Relaxed structures from a DFT study of an O vacancy holding one H in amorphous Ga-Zn oxide (Ga:Zn = 2:1)

They can include metastable forms and reference structures, such as a clean host or a free molecule. Learned potentials proposed many of the starting structures, and made any amorphous part.

A periodic cell (Ga48HO95Zn24, charge -1), relaxed in HSE06:
168
Lattice="12.835 0 0 0 12.835 0 0 0 12.835" pbc="T T T"
Ga 4.913 2.188 0.137
Ga 9.192 8.018 0.058
Ga 10.893 3.199 0.233
O 1.433 9.965 0.169
O 9.222 3.728 0.306
O 3.758 8.232 0.416
O 6.677 2.546 0.487
O 11.621 12.11 0.531
O 9.399 9.847 0.621
O 8.939 0.303 0.692
Ga 1.89 1.476 0.746
O 3.035 5.448 0.662
O 10.869 7.188 0.81
Ga 3.262 9.937 0.848
O 5.682 5.934 0.887
O 0.734 6.995 0.968
Ga 0.291 11.146 1.082
O 3.545 1.914 1.319
Ga 7.516 1.19 1.526
Ga 4.121 6.818 1.537
O 6.109 0.051 1.6
O 8.572 7.1 1.581
O 12.075 9.72 1.822
Zn 10.625 0.39 1.938
O 11.039 2.478 1.952
Zn 1.656 5.519 1.965
Ga 6.912 6.651 2.051
Ga 0.098 8.148 2.24
Ga 10.312 10.019 2.237
O 0.921 1.605 2.365
O 0.072 4.685 2.525
O 3.612 10.603 2.544
Ga 10.22 6.883 2.598
O 5.582 7.872 2.553
O 1.013 11.598 2.756
O 8.031 2.254 2.896
Ga 12.594 2.945 2.878
O 9.927 11.648 2.932
Zn 4.964 12.121 2.984
Zn 9.542 3.425 3.071
O 3.2 6.306 3.131
O 4.772 3.857 3.246
O 1.568 8.647 3.24
Zn 3.351 2.489 3.348
Zn 6.642 3.554 3.415
O 7.293 5.457 3.42
O 11.948 7.153 3.421
O 9.771 8.674 3.373
O 10.244 5.224 3.501
Ga 2.129 10.342 3.639
Ga 0.524 0.276 3.661
O 11.565 0.622 3.903
O 4.394 0.894 3.905
Ga 5.721 9.043 3.953
O 6.131 10.85 4.004
Ga 4.144 5.153 4.332
Ga 12.212 5.48 4.272
Zn 2.023 7.257 4.5
O 12.479 3.266 4.696
O 7.245 8.181 4.745
Ga 10.197 12.079 4.716
Ga 8.858 9.047 4.926
O 1.11 5.539 5.028
Ga 7.019 6.338 5.01
O 9.61 3.09 5.141
Ga 1.628 3.595 5.05
O 4.422 9.065 5.223
O 1.319 0.497 5.267
Ga 5.413 1.457 5.303
O 6.646 2.852 5.265
O 5.266 6.253 5.288
O 8.69 10.857 5.263
O 2.161 10.576 5.405
Zn 9.746 4.958 5.516
Zn 11.246 1.961 5.56
Ga 6.964 11.399 5.577
H 3.37 4.794 5.655
O 11.489 11.3 5.727
O 9.5 0.623 5.823
O 6.807 0.374 5.944
Ga 8.204 2.038 5.851
O 11.371 5.798 6.002
Ga 3.933 10.542 6.219
Ga 2.859 0.702 6.267
O 8.098 5.622 6.305
O 4.238 12.337 6.294
O 4.063 2.126 6.4
O 2.466 7.352 6.376
Zn 4.391 7.554 6.462
O 9.59 8.492 6.469
Zn 0.135 12.333 6.563
O 12.616 8.573 6.658
Zn 11.086 9.741 6.761
Zn 1.53 9.239 6.866
O 1.688 3.771 6.952
Ga 1.927 5.644 7.089
O 6.041 10.65 7.057
O 11.879 1.035 7.248
Ga 12.034 6.964 7.25
Zn 9.979 0.038 7.612
O 8.088 2.874 7.672
Ga 7.5 4.669 7.842
Zn 9.068 7.263 7.784
O 3.086 10.093 7.808
Zn 5.68 12.487 7.828
O 1.964 0.497 7.893
Zn 4.729 2.998 7.996
O 5.489 7.547 8.029
O 0.504 11.059 8.032
O 5.714 4.619 8.261
O 0.543 6.196 8.259
Zn 1.833 2.511 8.441
Zn 6.031 9.321 8.501
O 10.441 11.019 8.486
O 10.858 7.487 8.58
Ga 2.299 11.603 8.637
O 8.041 12.596 8.551
O 3.02 5.888 8.658
O 5.924 1.434 8.79
O 8.252 5.981 8.896
Ga 4.813 6.105 8.94
Ga 11.866 1.441 9.043
Ga 7.817 1.585 9.029
O 10.055 1.374 9.176
O 4.166 12.24 9.299
Ga 12.094 11.067 9.368
O 3.469 2.526 9.453
Ga 8.819 11.197 9.484
O 0.182 2.729 9.6
O 7.753 9.722 9.568
Ga 1.506 6.466 9.855
Ga 4.47 1.11 9.982
O 12.308 12.739 10.177
Ga 11.334 7.909 10.261
O 5.186 9.361 10.427
O 2.017 10.957 10.369
O 12.279 9.585 10.494
O 2.191 8.049 10.574
Zn 8.188 6.53 10.717
Zn 3.966 10.905 10.704
O 8.064 1.993 10.822
O 4.839 6.342 10.78
O 1.664 4.901 10.858
O 12.635 6.856 10.982
Zn 9.707 0.969 11.082
O 9.554 11.836 11.069
Ga 0.349 3.618 11.171
O 9.822 7.584 11.195
Ga 6.863 9.449 11.215
Ga 1.233 9.506 11.155
Zn 4.013 8.005 11.317
O 7.276 4.889 11.397
O 4.917 0.856 11.721
O 11.377 1.82 11.909
Ga 12.391 0.26 11.993
O 4.566 3.734 11.96
Ga 5.629 5.28 12.023
O 7.445 7.925 12.008
Ga 7.854 3.305 12.071
Ga 2.833 4.298 12.142
O 7.111 10.998 12.17
O 12.02 4.487 12.348
O 1.573 2.895 12.422
O 4.129 11.031 12.579
Ga 12.242 6.357 12.719
Ga 8.811 11.452 12.712
Zn 5.641 12.128 12.749
O 1.183 0.009 12.802

A periodic cell (Ga48HO95Zn24, charge +1), relaxed in r2SCAN:
168
Lattice="12.835 0 0 0 12.835 0 0 0 12.835" pbc="T T T"
O 1.094 0.032 0.047
Ga 9.139 8.032 0.085
O 1.411 9.992 0.234
Ga 10.916 3.235 0.252
O 9.228 3.739 0.433
O 3.708 8.182 0.439
O 6.695 2.558 0.478
O 11.559 12.111 0.56
O 8.978 0.33 0.658
Ga 1.873 1.508 0.716
O 2.955 5.364 0.71
O 9.371 9.859 0.676
O 10.806 7.236 0.824
O 5.616 5.858 0.904
Ga 3.251 9.9 0.865
O 3.651 1.724 1.011
O 0.677 7.015 1.028
Ga 0.27 11.193 1.13
Ga 7.546 1.186 1.506
O 6.161 0.012 1.605
Ga 4.043 6.748 1.554
O 8.497 7.05 1.585
O 11.107 2.513 1.943
O 12.057 9.788 1.92
Zn 10.671 0.447 1.996
Zn 1.523 5.49 1.957
Ga 6.85 6.565 2.069
Ga 0.081 8.204 2.299
Ga 10.274 10.057 2.292
O 1.309 1.805 2.513
Ga 10.142 6.91 2.596
O 5.489 7.755 2.585
O 3.676 10.508 2.571
O 0.042 4.634 2.727
O 1.118 11.648 2.757
Zn 3.852 2.132 2.852
O 8.062 2.232 2.9
Zn 5.04 11.953 2.896
Zn 9.527 3.476 2.967
O 9.945 11.723 2.998
Ga 12.595 2.831 3.055
O 4.752 3.747 3.128
O 3.065 6.26 3.139
O 1.555 8.688 3.306
Zn 6.63 3.474 3.431
O 11.859 7.228 3.434
O 9.642 8.681 3.359
O 10.188 5.252 3.514
O 7.183 5.37 3.451
Ga 0.731 0.349 3.645
Ga 2.184 10.364 3.684
O 11.818 0.899 3.754
O 4.401 0.685 3.908
Ga 5.63 8.961 3.934
O 6.161 10.732 3.977
Ga 3.789 4.859 4.214
Ga 12.118 5.599 4.304
Zn 2.028 7.317 4.562
O 7.072 8.013 4.823
Ga 10.01 11.927 4.813
O 12.728 3.203 4.896
Ga 8.727 8.851 4.938
Ga 6.715 6.15 5.049
O 9.668 3.08 5.116
O 6.581 2.65 5.24
Ga 1.586 3.971 5.235
O 0.955 5.758 5.191
O 4.342 9.026 5.218
O 1.323 0.555 5.336
Ga 5.443 1.16 5.335
O 8.643 10.688 5.32
O 4.931 5.859 5.357
O 2.223 10.702 5.445
Zn 9.63 4.979 5.497
Zn 11.301 1.953 5.576
Ga 6.929 11.25 5.577
O 11.449 11.29 5.711
O 9.52 0.598 5.81
Ga 8.246 2.052 5.819
H 3.675 2.914 5.893
O 6.878 0.203 5.985
O 11.261 5.804 6.043
O 7.934 5.508 6.26
Ga 4.001 10.541 6.287
O 4.324 12.415 6.328
Ga 2.806 0.564 6.358
O 4.025 2.143 6.384
O 2.496 7.399 6.446
Zn 4.416 7.492 6.423
O 9.586 8.395 6.441
Zn 0.08 12.31 6.537
O 12.631 8.574 6.575
Zn 11.058 9.689 6.733
Zn 1.51 9.3 6.882
O 5.955 10.546 7.038
O 1.943 3.951 7.092
Ga 12.015 6.99 7.243
O 11.874 1.018 7.268
Ga 1.958 5.827 7.32
Zn 10.001 0.014 7.606
O 8.107 2.867 7.643
Zn 9.078 7.288 7.842
O 3.069 10.102 7.831
Ga 7.515 4.661 7.871
O 5.57 7.497 7.942
Zn 5.923 12.39 7.94
O 1.998 0.521 8
O 0.496 11.073 8.029
Zn 4.806 3.028 8.148
O 5.728 4.648 8.327
O 0.497 6.29 8.366
Zn 1.83 2.567 8.526
Zn 6.032 9.254 8.523
O 10.418 11.022 8.457
O 10.876 7.647 8.573
O 7.943 12.553 8.607
O 5.952 1.467 8.724
Ga 2.285 11.59 8.688
O 3.034 6.049 8.832
O 8.314 5.964 8.902
Ga 7.875 1.601 9.034
Ga 4.85 6.165 8.981
Ga 11.829 1.454 9.065
O 9.998 1.314 9.172
O 4.249 12.152 9.251
Ga 12.066 11.097 9.363
O 3.491 2.48 9.477
O 7.762 9.678 9.547
Ga 8.816 11.17 9.505
O 0.143 2.776 9.572
Ga 4.501 1.02 9.896
Ga 1.444 6.564 9.994
O 12.299 12.766 10.183
Ga 11.317 7.997 10.283
O 5.19 9.348 10.409
O 2.032 11.035 10.435
O 12.27 9.66 10.535
Zn 8.201 6.565 10.713
O 2.178 8.135 10.658
Zn 3.995 10.896 10.725
O 8.088 2.052 10.83
O 4.935 6.435 10.801
O 1.633 4.923 10.856
O 12.606 6.932 11.03
Zn 9.669 0.963 11.142
O 9.596 11.823 11.065
Ga 0.304 3.649 11.168
O 9.796 7.656 11.198
Ga 6.867 9.437 11.212
Ga 1.216 9.591 11.218
O 7.331 4.92 11.413
Zn 4.008 8.03 11.351
O 5.109 0.784 11.582
O 11.363 1.868 11.882
O 4.572 3.779 11.851
Ga 12.319 0.265 12.011
Ga 5.671 5.311 12.012
O 7.409 7.911 12.03
Ga 7.912 3.349 12.11
Ga 2.824 4.296 12.116
O 7.143 11.002 12.133
O 1.551 2.898 12.386
O 12.007 4.542 12.363
O 4.147 11.002 12.608
Ga 5.009 2.192 12.713
Ga 12.186 6.415 12.749
Ga 8.84 11.453 12.716
Zn 5.67 12.101 12.746

A periodic cell (Ga48HO95Zn24, charge +1), relaxed in HSE06:
168
Lattice="12.835 0 0 0 12.835 0 0 0 12.835" pbc="T T T"
O 1.099 0.046 0.041
Ga 9.139 8.04 0.083
Ga 10.921 3.231 0.245
O 1.408 10.003 0.223
O 9.238 3.736 0.407
O 3.706 8.191 0.447
O 6.698 2.544 0.456
O 11.576 12.12 0.562
O 8.971 0.314 0.69
Ga 1.876 1.515 0.711
O 2.953 5.378 0.712
O 9.373 9.864 0.677
O 10.793 7.221 0.82
O 5.616 5.872 0.903
Ga 3.247 9.91 0.855
O 3.649 1.743 1.008
O 0.654 7.01 1.031
Ga 0.265 11.187 1.13
Ga 7.539 1.187 1.507
O 6.155 0.016 1.601
Ga 4.045 6.757 1.554
O 8.491 7.065 1.586
O 11.118 2.53 1.939
O 12.048 9.782 1.909
Zn 10.67 0.439 2
Zn 1.524 5.507 1.966
Ga 6.848 6.572 2.068
Ga 0.072 8.205 2.296
Ga 10.271 10.054 2.295
O 1.31 1.802 2.507
Ga 10.132 6.911 2.59
O 5.494 7.76 2.586
O 3.65 10.524 2.558
O 0.051 4.634 2.749
O 1.096 11.643 2.759
Zn 3.845 2.133 2.853
O 8.059 2.251 2.88
Zn 5.04 11.949 2.896
Zn 9.542 3.473 2.96
O 9.956 11.712 3.014
Ga 12.603 2.832 3.056
O 4.753 3.74 3.147
O 3.078 6.262 3.14
O 1.539 8.684 3.306
Zn 6.632 3.479 3.44
O 7.181 5.378 3.447
O 11.845 7.236 3.424
O 9.638 8.681 3.361
O 10.186 5.26 3.513
Ga 0.727 0.352 3.637
O 11.823 0.91 3.74
Ga 2.169 10.359 3.672
O 4.417 0.691 3.903
Ga 5.637 8.952 3.941
O 6.153 10.722 3.976
Ga 3.798 4.865 4.218
Ga 12.113 5.62 4.296
Zn 2.031 7.31 4.558
O 7.079 8.007 4.822
Ga 9.981 11.92 4.824
O 12.764 3.171 4.896
Ga 8.728 8.851 4.937
Ga 6.725 6.149 5.047
O 9.683 3.076 5.119
O 6.601 2.625 5.237
Ga 1.582 3.991 5.238
O 0.941 5.765 5.182
O 4.359 9.022 5.227
O 1.33 0.511 5.325
Ga 5.449 1.153 5.331
O 8.619 10.682 5.313
O 4.947 5.857 5.355
O 2.224 10.665 5.433
Zn 9.64 4.975 5.496
Zn 11.316 1.954 5.574
Ga 6.907 11.235 5.579
O 11.42 11.297 5.725
O 9.499 0.594 5.813
Ga 8.263 2.066 5.829
H 3.676 2.903 5.887
O 6.852 0.178 6.003
O 11.267 5.807 6.042
O 7.937 5.497 6.255
Ga 3.991 10.534 6.285
O 4.307 12.4 6.309
Ga 2.805 0.56 6.352
O 4.026 2.134 6.372
O 2.504 7.38 6.444
Zn 4.425 7.484 6.423
O 9.582 8.401 6.44
Zn 0.068 12.307 6.536
O 12.632 8.565 6.592
Zn 11.063 9.679 6.723
Zn 1.515 9.291 6.872
O 5.944 10.541 7.043
O 1.951 3.963 7.09
Ga 12.027 6.978 7.248
O 11.872 1.02 7.27
Ga 1.975 5.827 7.338
Zn 10 0.019 7.61
O 8.105 2.871 7.647
Zn 9.096 7.287 7.848
O 3.059 10.11 7.827
Ga 7.517 4.667 7.872
Zn 5.924 12.394 7.928
O 2.002 0.522 7.99
O 5.563 7.496 7.955
O 0.488 11.084 8.033
Zn 4.816 3.026 8.147
O 5.733 4.651 8.328
O 0.51 6.288 8.37
Zn 1.834 2.57 8.526
Zn 6.027 9.254 8.532
O 10.414 11.032 8.476
O 10.889 7.628 8.577
O 7.952 12.565 8.614
O 5.954 1.468 8.728
Ga 2.277 11.593 8.68
O 3.041 6.054 8.845
O 8.318 5.962 8.9
Ga 7.87 1.605 9.033
Ga 4.856 6.162 8.992
Ga 11.835 1.454 9.064
O 10.01 1.33 9.164
O 4.247 12.158 9.244
Ga 12.063 11.1 9.366
O 3.499 2.475 9.467
Ga 8.814 11.182 9.513
O 0.147 2.772 9.581
O 7.755 9.698 9.557
Ga 4.502 1.019 9.891
Ga 1.446 6.566 10.002
O 12.289 12.766 10.188
Ga 11.321 7.994 10.283
O 5.191 9.348 10.42
O 2.027 11.031 10.421
O 12.273 9.657 10.525
Zn 8.217 6.549 10.721
O 2.173 8.134 10.667
Zn 3.989 10.896 10.711
O 8.098 2.058 10.818
O 4.939 6.43 10.807
O 1.638 4.927 10.864
O 12.605 6.932 11.033
Zn 9.681 0.968 11.119
O 9.575 11.834 11.077
Ga 0.312 3.657 11.167
O 9.807 7.653 11.203
Ga 6.866 9.442 11.216
Ga 1.214 9.594 11.211
O 7.326 4.917 11.423
Zn 4.008 8.025 11.357
O 5.095 0.79 11.579
O 11.363 1.861 11.887
O 4.565 3.785 11.867
Ga 12.329 0.269 12.012
Ga 5.67 5.309 12.018
O 7.425 7.92 12.02
Ga 7.914 3.344 12.102
Ga 2.821 4.304 12.13
O 7.139 10.995 12.15
O 1.55 2.91 12.392
O 12.008 4.539 12.355
O 4.143 11 12.595
Ga 5.007 2.193 12.709
Ga 12.174 6.412 12.745
Ga 8.83 11.457 12.725
Zn 5.663 12.102 12.743

A periodic cell (Ga48HO95Zn24, charge +1), relaxed in r2SCAN:
168
Lattice="12.835 0 0 0 12.835 0 0 0 12.835" pbc="T T T"
O 1.184 12.785 0.011
Ga 4.909 2.172 0.146
Ga 9.168 7.972 0.108
O 1.422 9.934 0.243
Ga 10.887 3.16 0.309
O 3.736 8.315 0.288
O 9.205 3.651 0.403
O 6.671 2.529 0.526
O 2.919 5.477 0.519
O 11.598 12.088 0.544
O 8.978 0.288 0.653
O 9.361 9.81 0.673
Ga 1.89 1.424 0.774
O 5.598 5.969 0.857
O 10.83 7.183 0.873
Ga 3.265 9.993 0.861
O 0.706 7 1.031
Ga 0.252 11.102 1.113
O 3.546 1.871 1.331
Ga 4.003 6.869 1.323
Ga 7.546 1.145 1.508
O 8.523 6.991 1.616
O 6.161 12.825 1.581
Zn 10.601 0.362 1.945
Zn 1.618 5.463 1.905
O 12.038 9.701 1.897
O 11.054 2.407 2.017
Ga 6.813 6.762 2.009
Ga 0.083 8.144 2.325
Ga 10.265 9.993 2.296
O 0.956 1.582 2.424
O 5.521 7.996 2.49
O 0.06 4.656 2.569
O 3.658 10.592 2.582
Ga 10.177 6.856 2.653
O 1.028 11.544 2.775
O 8.089 2.157 2.923
Ga 12.604 2.906 2.942
O 3.292 6.31 2.997
O 9.953 11.651 2.982
Zn 4.997 12.129 2.971
Zn 9.562 3.368 3.117
O 4.823 3.739 3.051
Zn 3.421 2.464 3.329
O 1.606 8.635 3.26
Zn 6.66 3.361 3.39
O 9.677 8.633 3.403
O 10.142 5.196 3.536
O 6.722 5.551 3.477
O 11.907 7.13 3.477
Ga 0.492 0.188 3.647
Ga 2.176 10.326 3.685
Ga 4.689 5.357 3.775
O 4.507 0.924 3.873
Ga 5.675 9.118 3.914
O 11.606 0.615 4.008
O 6.163 10.885 4.031
Ga 12.251 5.483 4.315
Zn 2.174 7.242 4.446
H 1.876 1.644 4.705
O 12.587 3.254 4.769
O 7.115 8.159 4.835
Ga 10.238 12.046 4.779
O 1.654 0.729 5.036
O 1.215 5.581 4.963
Ga 8.786 8.983 4.979
Ga 1.717 3.734 5.06
O 9.643 3.06 5.185
Ga 6.83 6.351 5.197
O 4.333 9.067 5.158
O 6.655 2.826 5.277
O 8.727 10.807 5.321
Ga 5.435 1.394 5.359
O 5.021 6.034 5.446
O 2.118 10.698 5.444
Zn 9.722 4.957 5.542
Zn 11.28 1.958 5.623
Ga 7.005 11.39 5.612
O 11.568 11.255 5.759
O 9.536 0.584 5.881
Ga 8.221 2.001 5.893
O 6.867 0.364 6.011
O 11.404 5.707 6.033
Ga 3.938 10.534 6.237
O 8.028 5.548 6.294
O 4.343 12.313 6.29
O 4.064 2.085 6.443
O 2.466 7.42 6.352
Ga 2.945 0.616 6.481
Zn 4.371 7.63 6.49
O 9.574 8.412 6.491
O 12.579 8.496 6.508
Zn 1.454 9.232 6.832
Zn 11.074 9.688 6.778
Zn 0.13 12.172 6.777
O 1.92 3.972 6.942
O 6.061 10.59 7.06
O 11.957 0.986 7.233
Ga 1.953 5.822 7.153
Ga 11.99 6.957 7.255
O 8.098 2.833 7.712
Zn 9.97 12.826 7.657
O 1.787 0.104 7.757
O 3.102 9.956 7.786
Ga 7.518 4.629 7.881
Zn 9.038 7.32 7.902
Zn 5.782 12.413 7.915
Zn 4.76 2.976 8.002
O 5.562 7.503 7.961
O 0.439 10.751 8.159
O 5.728 4.585 8.306
O 0.518 6.225 8.291
Zn 6.083 9.277 8.496
O 10.418 10.975 8.492
O 10.87 7.561 8.611
O 7.974 12.546 8.622
Zn 1.826 3.147 8.678
O 3.028 5.945 8.716
Ga 2.265 11.375 8.686
O 5.906 1.421 8.818
O 8.256 5.966 8.924
Ga 4.845 6.099 8.926
Ga 11.925 1.378 9.026
Ga 7.794 1.557 9.076
O 10.101 1.293 9.184
O 4.138 12.201 9.274
O 3.427 2.481 9.404
Ga 12.02 10.975 9.476
Ga 8.809 11.143 9.518
O 0.135 2.758 9.588
O 7.807 9.613 9.569
Ga 1.433 6.432 9.934
Ga 4.428 1.072 9.977
O 12.354 12.687 10.187
Ga 11.32 7.872 10.328
O 5.209 9.375 10.387
O 2.052 10.87 10.448
O 2.145 8 10.615
O 1.619 4.726 10.714
O 12.228 9.544 10.663
Zn 4.006 10.926 10.747
O 4.896 6.37 10.757
Zn 8.169 6.496 10.757
O 8.111 1.965 10.857
O 12.609 6.776 11.035
Zn 9.75 0.931 11.093
O 9.633 11.781 11.07
O 9.802 7.516 11.244
Zn 4.004 8.03 11.197
Ga 6.876 9.403 11.219
Ga 1.214 9.454 11.246
Ga 0.232 3.509 11.254
O 7.283 4.856 11.431
O 4.921 0.854 11.708
O 11.473 1.856 11.912
O 4.549 3.714 11.948
Ga 12.41 0.223 12.007
Ga 5.618 5.26 12.003
Ga 7.862 3.273 12.11
Ga 2.794 4.227 12.063
O 7.416 7.89 12.067
O 7.148 11.001 12.092
O 1.549 2.841 12.442
O 12.009 4.471 12.455
O 4.13 11.106 12.612
Ga 8.846 11.412 12.703
Zn 5.697 12.131 12.707
Ga 12.202 6.343 12.794

A periodic cell (Ga48HO95Zn24, charge +1), relaxed in HSE06:
168
Lattice="12.835 0 0 0 12.835 0 0 0 12.835" pbc="T T T"
O 1.189 12.807 -0.001
Ga 4.908 2.171 0.129
Ga 9.168 7.977 0.108
O 1.416 9.948 0.227
Ga 10.891 3.154 0.298
O 3.731 8.319 0.301
O 9.213 3.647 0.376
O 6.67 2.514 0.503
O 2.926 5.483 0.545
O 11.612 12.092 0.543
O 8.964 0.27 0.682
O 9.362 9.812 0.675
Ga 1.889 1.437 0.766
Ga 3.258 10.002 0.848
O 5.6 5.984 0.858
O 10.819 7.168 0.873
O 0.688 6.992 1.036
Ga 0.238 11.086 1.111
O 3.546 1.879 1.314
Ga 4.007 6.876 1.332
Ga 7.537 1.147 1.508
O 8.52 7.005 1.619
O 6.15 12.832 1.582
Zn 10.596 0.352 1.942
Zn 1.615 5.477 1.922
O 12.028 9.687 1.886
O 11.061 2.413 2.009
Ga 6.814 6.769 2.01
Ga 0.069 8.136 2.325
Ga 10.26 9.985 2.298
O 0.953 1.585 2.415
O 5.536 8.005 2.496
O 0.057 4.653 2.572
O 3.628 10.605 2.566
Ga 10.169 6.851 2.65
O 1 11.536 2.771
O 8.081 2.178 2.9
Ga 12.606 2.907 2.939
O 3.311 6.325 3.007
O 9.972 11.639 2.992
Zn 5.002 12.12 2.975
Zn 9.577 3.356 3.12
O 4.825 3.747 3.073
Zn 3.438 2.454 3.315
O 1.584 8.629 3.266
Zn 6.663 3.373 3.397
O 9.676 8.629 3.406
O 10.134 5.198 3.539
O 6.721 5.561 3.475
O 11.893 7.125 3.472
Ga 0.486 0.193 3.628
Ga 2.155 10.322 3.664
Ga 4.694 5.365 3.782
O 4.51 0.915 3.882
Ga 5.694 9.108 3.928
O 11.608 0.615 4.005
O 6.162 10.875 4.037
Ga 12.245 5.486 4.309
Zn 2.169 7.239 4.45
H 1.853 1.635 4.705
O 12.585 3.252 4.763
O 7.131 8.151 4.839
Ga 10.234 12.044 4.785
O 1.204 5.581 4.94
O 1.653 0.717 5.016
Ga 8.793 8.984 4.982
Ga 1.706 3.746 5.055
O 9.644 3.051 5.189
Ga 6.843 6.346 5.194
O 4.356 9.057 5.171
O 6.669 2.812 5.272
O 8.719 10.806 5.309
Ga 5.446 1.395 5.354
O 5.041 6.03 5.448
O 2.123 10.674 5.422
Zn 9.73 4.947 5.542
Zn 11.286 1.955 5.622
Ga 7.001 11.385 5.618
O 11.56 11.262 5.765
O 9.532 0.58 5.884
Ga 8.227 1.998 5.9
O 6.862 0.357 6.012
O 11.409 5.708 6.033
Ga 3.917 10.521 6.22
O 8.032 5.541 6.293
O 4.34 12.288 6.274
Ga 2.954 0.601 6.446
O 4.075 2.064 6.444
O 2.474 7.4 6.355
Zn 4.38 7.616 6.492
O 9.574 8.423 6.497
O 12.582 8.489 6.534
Zn 1.455 9.227 6.828
Zn 11.083 9.687 6.774
Zn 0.116 12.192 6.786
O 1.925 3.983 6.936
O 6.081 10.596 7.074
O 11.963 1.005 7.245
Ga 1.97 5.821 7.18
Ga 12.001 6.943 7.262
Zn 9.961 0.007 7.671
O 1.802 0.111 7.733
O 8.087 2.831 7.715
O 3.09 9.965 7.775
Ga 7.518 4.63 7.882
Zn 9.056 7.311 7.904
Zn 5.758 12.412 7.899
Zn 4.764 2.969 8.003
O 5.556 7.504 7.978
O 0.434 10.774 8.156
O 5.73 4.586 8.305
O 0.531 6.226 8.302
Zn 6.088 9.277 8.504
O 10.418 10.987 8.508
Zn 1.821 3.102 8.645
O 10.879 7.533 8.617
O 7.998 12.562 8.629
O 3.037 5.952 8.732
Ga 2.26 11.385 8.671
O 5.898 1.409 8.819
O 8.261 5.958 8.921
Ga 4.853 6.096 8.938
Ga 11.928 1.39 9.037
Ga 7.776 1.558 9.076
O 10.115 1.318 9.181
O 4.127 12.204 9.267
O 3.424 2.473 9.394
Ga 12.022 10.985 9.476
Ga 8.81 11.153 9.525
O 0.146 2.761 9.598
O 7.804 9.635 9.584
Ga 1.438 6.44 9.944
Ga 4.418 1.065 9.97
O 12.346 12.692 10.191
Ga 11.323 7.871 10.328
O 5.211 9.371 10.398
O 2.045 10.868 10.427
O 2.145 8.005 10.624
O 12.232 9.543 10.645
O 1.627 4.755 10.745
Zn 3.996 10.917 10.73
O 8.111 1.972 10.844
O 4.899 6.365 10.765
Zn 8.189 6.48 10.762
O 12.61 6.786 11.043
Zn 9.75 0.937 11.074
O 9.612 11.793 11.082
Ga 0.251 3.536 11.25
Zn 4.007 8.023 11.21
Ga 6.875 9.408 11.225
Ga 1.211 9.461 11.234
O 9.813 7.515 11.25
O 7.281 4.855 11.442
O 4.912 0.855 11.698
O 11.461 1.842 11.915
Ga 12.416 0.23 12.009
O 4.544 3.726 11.96
Ga 5.62 5.263 12.012
Ga 7.864 3.27 12.103
Ga 2.796 4.244 12.087
O 7.431 7.896 12.058
O 7.141 10.993 12.113
O 1.548 2.861 12.448
O 12.005 4.469 12.443
O 4.126 11.099 12.594
Ga 8.833 11.413 12.712
Zn 5.685 12.129 12.713
Ga 12.192 6.339 12.792
